Relaxed structures from a DFT study of a free-standing 0.46 nm diameter [110] nanowire of Co (Fm-3m); 4 atoms per repeat

They can include metastable forms, forms that only their symmetry keeps from distorting, and reference structures, such as a clean host or a free molecule. Many lattices were held, and may come from another functional.

A wire (4 Co atoms, net moment 7.5 μB), relaxed in PBEsol:
4
Lattice="2.4482 0 0 0 14.5 0 0 -7.25 12.5574" pbc="T F F"
Co 0 4.294 5.332
Co 1.224 2.329 5.362
Co 0 2.956 7.225
Co 1.224 4.921 7.195
